Relaxed surfaces of Ga2ZnSnAs4 (I-4)

Miller indices refer to the conventional cell with roughly a = 5.8 Å, c = 11.5 Å. A slab's termination, or an adsorbate's site, needn't be the most stable one. Unless it was free, the lattice is the bulk crystal's, which may come from another functional.

A (110) slab (12 As, 6 Ga, 3 Sn and 3 Zn atoms), relaxed in r2SCAN with the first 8 atoms held:
24
Lattice="7.0563 0 0 -2.3343 6.659 0 0 0 24.5827" pbc="T T F"
As 3.596 2.457 11.222
Ga 3.528 0 11.318
Zn -1.167 3.329 11.318
As -1.102 5.782 11.413
Ga 0 0 13.358
As -0.109 2.461 13.356
Sn 2.361 3.329 13.358
As 2.363 5.947 13.361
As -1.233 5.867 7.015
As 3.425 2.597 7.07
Zn 3.2 0.27 7.685
Ga 5.525 3.559 7.704
Sn 7.055 0.001 9.215
Ga 2.412 3.302 9.161
As 0.042 2.611 9.308
As 2.263 5.769 9.306
As -1.036 5.772 15.317
Ga -1.154 3.308 15.423
As 3.6 2.429 15.517
Zn 1.292 6.614 15.48
Sn 6.767 0.151 17.049
Ga 2.079 3.582 16.983
As -0.108 2.683 17.622
As 2.158 5.869 17.751

A (100) slab (16 As, 8 Ga, 4 Sn and 4 Zn atoms), relaxed in r2SCAN:
32
Lattice="5.7723 0 0 0 11.5119 0 0 0 25.9641" pbc="T T F"
As 0.988 0.739 7.094
As 5.095 10.391 7.145
Sn 2.998 11.363 8.625
Zn 0.366 2.329 8.835
Ga 0.138 8.766 8.847
Ga 2.035 6.708 8.897
As 1.491 4.301 9.843
As 4.274 7.275 9.93
As 4.322 1.509 10.194
As 1.567 9.992 10.362
Ga 0.028 0.017 11.542
Ga 2.791 2.933 11.483
Sn 5.697 5.686 11.484
Zn 3.029 8.549 11.642
As 1.393 1.482 12.947
As 4.168 4.232 13.014
As 1.493 7.238 13.017
As 4.491 9.988 12.95
Zn 5.63 2.793 14.322
Ga 2.858 5.773 14.422
Ga 0.095 8.688 14.481
Sn 2.962 11.442 14.48
As 1.32 4.236 15.602
As 4.336 7.265 15.77
As 4.385 1.519 16.034
As 1.395 10.057 16.121
Ga 0.852 0.952 17.068
Ga 2.748 3.011 17.117
Zn 2.52 8.085 17.129
Sn 5.66 5.607 17.339
As 3.564 4.635 18.819
As 1.898 6.495 18.87

A (102) slab (24 As, 12 Ga, 6 Sn and 6 Zn atoms), relaxed in r2SCAN with the first 16 atoms held:
48
Lattice="5.7723 0 0 0 16.3034 0 0 0 24.6698" pbc="T T F"
As 4.395 6.088 11.216
As 4.26 2.114 11.323
Ga 0 4.053 11.317
Ga 0 8.129 11.317
Zn 0 12.204 11.317
As 4.263 14.141 11.314
Sn 0 16.28 11.317
As 4.399 10.172 11.416
As 1.509 12.196 13.254
Zn 2.886 2.009 13.355
As 1.377 3.946 13.352
Sn 2.886 6.085 13.355
As 1.373 8.222 13.361
Ga 2.886 10.161 13.355
Ga 2.886 14.237 13.355
As 1.513 16.28 13.454
As 4.071 1.955 7.029
As 4.166 6.211 6.967
As 4.272 10.198 7.011
As 4.162 14.231 7.054
Sn 5.371 4.056 7.674
Ga 5.396 8.156 7.711
Ga 5.388 12.286 7.709
Zn 5.342 16.255 7.664
Ga 2.91 1.988 9.221
Zn 2.968 6.076 9.183
Ga 2.968 14.277 9.183
As 1.502 16.274 9.155
As 1.433 8.01 9.295
Sn 2.884 10.194 9.256
As 1.415 12.343 9.316
As 1.551 4.063 9.381
As 4.457 1.99 15.268
Ga 5.769 4.066 15.419
As 4.299 10.03 15.371
As 4.27 14.319 15.412
Ga 0.048 16.226 15.449
As 4.424 6.124 15.485
Zn 0.11 8.137 15.515
Sn 0.027 12.188 15.451
Sn 2.525 1.98 16.963
Ga 2.493 6.167 16.954
Ga 2.475 10.121 16.985
Zn 2.463 14.17 17.025
As 1.25 4.148 17.582
As 1.216 16.192 17.635
As 1.332 8.119 17.677
As 1.323 12.133 17.715

A (121) slab (20 As, 10 Ga, 5 Sn and 5 Zn atoms), relaxed in r2SCAN with the first 15 atoms held:
40
Lattice="7.0563 0 0 0.0267 10.7902 0 0 0 26.6654" pbc="T T F"
As 3.487 9.324 11.098
Zn 1.194 8.48 11.339
As 2.47 2.348 11.643
Sn 7.056 1.544 11.969
As 1.129 6.174 12.178
Ga 5.889 5.398 12.598
As 0.025 9.91 12.957
Ga 4.722 9.252 13.228
As 5.821 3.16 13.617
Zn 3.528 2.316 13.858
As 4.831 6.975 14.162
Sn 2.361 6.17 14.488
As 3.463 0.01 14.697
Ga 1.194 10.024 15.117
As 2.359 3.746 15.475
As 3.209 8.489 7.244
As 2.572 0.105 7.716
Ga 1.46 7.003 8.117
As 1.456 4.604 8.267
Ga 0.401 10.746 8.672
Zn 6.359 4.041 9.148
As 6.976 8.469 9.19
Sn 4.526 7.709 9.422
As 5.871 1.612 9.58
Ga 3.503 0.709 9.998
As 4.676 5.274 10.403
Ga 2.282 4.603 10.604
Ga 7.043 3.116 15.731
As 1.084 7.789 16.135
Zn 5.785 7.046 16.466
As 7.038 0.782 16.61
Sn 4.584 10.732 17.098
As 5.838 4.701 17.21
Ga 3.595 3.774 17.69
Ga 2.731 7.373 17.888
As 4.828 8.426 18.276
Zn 1.441 1.345 18.396
As 3.71 1.62 18.915
Sn 0.509 3.897 19.022
As 2.587 5.426 19.306

A (001) slab (24 As, 12 Ga, 6 Sn and 6 Zn atoms), relaxed in r2SCAN with the first 28 atoms held:
48
Lattice="8.1633 0 0 0 8.1633 0 0 0 31.5478" pbc="T T F"
As 2.137 0.003 11.531
As 1.945 4.079 11.531
As 6.218 4.084 11.531
As 6.027 8.161 11.531
Zn 2.041 2.041 12.896
Ga 6.122 2.041 12.896
Ga 2.041 6.122 12.896
Zn 6.122 6.122 12.896
As 0.003 1.945 14.261
As 4.079 2.137 14.261
As 4.084 6.027 14.261
As 8.161 6.218 14.261
Ga 0 0 15.774
Sn 4.082 0 15.774
Sn 0 4.082 15.774
Ga 4.082 4.082 15.774
As 6.218 0.003 17.287
As 2.137 4.084 17.287
As 6.027 4.079 17.287
As 1.945 8.161 17.287
Ga 2.041 2.041 18.652
Zn 6.122 2.041 18.652
Zn 2.041 6.122 18.652
Ga 6.122 6.122 18.652
As 4.084 1.945 20.017
As 8.161 2.137 20.017
As 0.003 6.027 20.017
As 4.079 6.218 20.017
Zn 6.122 2.041 8.242
Ga 6.122 6.122 8.341
As 3.81 1.943 8.373
As 0.271 2.139 8.373
As 0.24 6.048 8.443
As 3.841 6.197 8.443
Sn 0.026 0.084 10.008
Ga 4.07 0.075 9.994
Ga 0.012 4.007 9.994
Sn 4.055 3.998 10.008
Ga 0.099 4.138 21.55
Sn 4.004 4.114 21.537
Sn 0.077 8.131 21.537
Ga 3.982 8.107 21.55
As 6.022 0.224 23.024
As 6.223 3.858 23.024
As 1.974 4.858 23.112
As 2.107 7.387 23.112
Zn 6.122 6.122 23.473
Ga 6.122 2.041 24.996

A (114) slab (20 As, 10 Ga, 5 Sn and 5 Zn atoms), relaxed in r2SCAN with the first 16 atoms held:
40
Lattice="8.1633 0 0 4.0816 9.9885 0 0 0 25.0416" pbc="T T F"
Sn 4.082 6.634 10.73
Ga 8.163 6.634 10.73
As 4.079 9.252 10.735
As 8.166 9.095 10.845
As 2.137 2.429 11.844
As 6.027 2.424 11.847
Ga 6.122 9.96 11.906
Zn 10.204 9.96 11.906
Ga 4.082 3.298 13.082
Sn 8.163 3.298 13.082
As 8.161 5.916 13.087
As 4.084 5.759 13.197
As 6.027 9.077 14.199
As 10.3 9.081 14.196
Zn 6.122 6.624 14.258
Ga 10.204 6.624 14.258
As 6.025 9.31 6.869
As 10.283 9.341 6.919
Zn 6.114 7.284 7.946
Ga 10.184 7.37 8.028
As 8.134 2.521 8.159
As 4.092 2.662 8.172
Ga 0.075 0.111 8.342
Sn 4.006 0.096 8.338
Zn 2.003 2.931 9.39
Ga 6.145 3.036 9.419
As 10.106 5.597 9.539
As 6.218 5.605 9.569
As 4.01 2.534 15.493
Sn 8.117 9.874 15.487
As 8.194 2.312 15.588
Ga 4.145 9.74 15.579
Ga 6.148 3.4 16.142
Zn 1.948 3.627 16.25
As 5.968 5.709 16.604
As 10.164 5.989 16.662
Ga 7.965 6.866 17.169
As 7.371 9.098 17.934
As 4.871 9.253 17.895
Sn 4.117 6.652 18.363

A (101) slab (24 As, 12 Ga, 6 Sn and 6 Zn atoms), relaxed in r2SCAN with the first 24 atoms held:
48
Lattice="7.0563 0 0 -2.3343 10.5348 0 0 0 30.313" pbc="T T F"
Zn 3.528 4.744 11.563
Zn -1.167 10.012 11.563
As -0.002 1.506 12.3
As 2.359 6.773 12.3
Ga 4.695 1.058 12.853
Ga 0 6.326 12.853
As 3.463 3.12 13.403
As -1.232 8.387 13.403
Ga 1.167 2.64 14.143
Ga 3.528 7.907 14.143
As 0.109 4.772 14.762
As 2.47 10.039 14.762
Sn 4.695 4.221 15.433
Sn 0 9.488 15.433
As 1.099 1.161 16.107
As 3.46 6.429 16.107
Zn 5.862 0.535 16.723
Zn 1.167 5.803 16.723
As 4.693 2.564 17.46
As -0.002 7.832 17.46
Ga 2.334 2.117 18.013
Ga 4.695 7.384 18.013
As 1.102 4.178 18.563
As 3.463 9.445 18.563
As 0.276 10.442 7.368
As 0.938 8.104 8.009
As 5.951 2.134 8.128
Ga 0.397 0.251 8.243
Ga 3.669 1.567 9.028
As 2.622 3.789 9.433
Ga -0.839 7.192 9.387
As 4.638 8.942 9.711
Sn 0.228 3.146 10.174
Sn 2.172 8.496 10.334
As -1.154 5.325 10.912
As 3.432 0.182 11.041
Ga 5.906 3.647 19.332
Ga 1.183 8.906 19.28
As 4.73 5.781 19.892
As 2.366 0.501 19.963
Sn 6.885 0.163 20.624
Sn 2.43 4.71 20.776
Zn 3.673 2.068 21.207
As 1.072 7.136 21.174
As 5.981 2.458 21.522
Zn -1.38 7.246 21.531
Ga 2.817 8.205 22.258
As 4.831 9.124 22.853
